Relaxed structures: Fm-3m Ag(111) on P4/mmm TiAl(101)

4 cells of Ag(111) on 2 of TiAl(101), with [1-10] along [010]; the film is strained by −1.3% and −2.8% in the plane and +1.8% along its normal. The learned potential PET-MAD placed the film on the substrate, for up to three pairs of terminations. DFT then relaxed up to 6 Å on each side of the interface, with the rest of the substrate held and the rest of the film rigid, and the same atoms of each slab alone.

The interface (Ag20Al10Ti10), relaxed in r2SCAN+rVV10:
40
Lattice="-5.6124 0 0 -2.8062 -4.9365 0 0 0 34.56" pbc="T T F"
Al -7.017 -3.885 6.693
Al -4.211 -3.885 6.693
Ti -5.614 -1.431 6.815
Ti -2.808 -1.431 6.815
Ti -5.614 -4.78 9.095
Ti -2.807 -4.78 9.095
Al -4.208 -2.311 9.071
Al -1.402 -2.311 9.071
Ti -5.612 -3.19 11.383
Ti -2.806 -3.19 11.383
Al -4.209 -0.722 11.383
Al -1.403 -0.722 11.383
Al -7.019 -4.092 13.683
Al -4.212 -4.092 13.683
Ti -5.618 -1.634 13.699
Ti -2.812 -1.634 13.699
Ti -5.615 -0.019 15.925
Ti -2.808 -0.019 15.925
Al -4.212 -2.472 16.012
Al -1.405 -2.471 16.012
Ag -5.611 -3.302 18.263
Ag -2.805 -3.302 18.265
Ag -4.207 -0.828 18.325
Ag -1.401 -0.828 18.324
Ag -7.001 -4.136 20.697
Ag -4.195 -4.136 20.697
Ag -5.598 -1.677 20.716
Ag -2.792 -1.676 20.716
Ag -6.993 -2.506 23.095
Ag -4.187 -2.506 23.095
Ag -5.59 -0.038 23.095
Ag -2.783 -0.038 23.095
Ag -5.589 -3.33 25.486
Ag -2.783 -3.33 25.486
Ag -4.186 -0.862 25.486
Ag -1.38 -0.862 25.486
Ag -6.993 -4.16 27.89
Ag -4.187 -4.16 27.89
Ag -5.59 -1.692 27.89
Ag -2.784 -1.692 27.89

The strained slab of Fm-3m Ag(111) alone (Ag20), relaxed in r2SCAN+rVV10:
20
Lattice="-5.6124 0 0 -2.8062 -4.9365 0 0 0 23.04" pbc="T T F"
Ag -5.594 -3.312 6.723
Ag -2.788 -3.311 6.724
Ag -4.196 -0.844 6.726
Ag -1.389 -0.843 6.727
Ag -7.001 -4.155 9.137
Ag -4.196 -4.155 9.136
Ag -5.601 -1.686 9.136
Ag -2.795 -1.689 9.135
Ag -7.004 -2.527 11.522
Ag -4.198 -2.527 11.522
Ag -5.601 -0.059 11.522
Ag -2.795 -0.059 11.522
Ag -5.601 -3.351 13.913
Ag -2.795 -3.351 13.913
Ag -4.198 -0.882 13.913
Ag -1.392 -0.882 13.913
Ag -7.005 -4.181 16.317
Ag -4.199 -4.181 16.317
Ag -5.602 -1.713 16.317
Ag -2.796 -1.713 16.317
